Relaxed crystal structures

Mg4S9 (P1), relaxed in r2SCAN:
{"group": "P1", "cell": {"a": 6.07, "b": 6.083, "c": 7.381, "alpha": 94.66, "beta": 85.71, "gamma": 91.27}, "sites": [["Mg", "1a", 0, 0, 0], ["Mg", "1a", 1.0461, 0.485, 0.6169], ["Mg", "1a", 0.53, -0.0594, 0.6223], ["Mg", "1a", 0.5052, 0.4868, 0.0332], ["S", "1a", 0.6408, 0.5547, 0.6837], ["S", "1a", 0.3081, 0.3848, 0.3442], ["S", "1a", 0.5763, 0.3057, 0.4742], ["S", "1a", 0.1171, 0.5888, 0.9466], ["S", "1a", 0.9015, 0.3994, 0.1091], ["S", "1a", 0.6078, 0.8911, 0.107], ["S", "1a", 0.4205, 0.073, 0.9455], ["S", "1a", 0.951, 0.075, 0.6741], ["S", "1a", 0.1513, 0.8538, 0.5047]]}

Mg2S5 (Pc), relaxed in r2SCAN:
{"group": "Pc", "cell": {"a": 7.366, "b": 6.353, "c": 5.952, "beta": 101.19}, "sites": [["Mg", "2a", 0, 0.2338, 0], ["Mg", "2a", 0.4477, 0.2474, 0.5859], ["S", "2a", 0.1404, 0.3836, 0.659], ["S", "2a", 0.3461, 0.1385, 0.165], ["S", "2a", 0.5089, 0.3448, 0.0108], ["S", "2a", 0.786, 0.1129, 0.5965], ["S", "2a", 0.9031, 0.3347, 0.4096]]}

MgS3 (P-421m), relaxed in r2SCAN:
{"group": "P-42_1m", "cell": {"a": 5.858, "c": 7.082}, "sites": [["Mg", "2a", 0, 0, 0], ["S", "2c", 0, 0.5, 0.3377], ["S", "4e", 0.2091, 0.7091, 0.1759]]}

MgS2 (Pbca), relaxed in r2SCAN:
{"group": "Pbca", "cell": {"a": 6.109, "b": 6.157, "c": 12.254}, "sites": [["Mg", "8c", 0.0018, 0.1891, 0.127], ["S", "8c", 0.9012, 0.5881, 0.1727], ["S", "8c", 0.1021, 0.7898, 0.0787]]}

MgS2 (I4/mcm), relaxed in r2SCAN:
{"group": "I4/mcm", "cell": {"a": 5.647, "c": 6.57}, "sites": [["Mg", "4a", 0, 0, 0.25], ["S", "8h", 0.1307, 0.6307, 0]]}
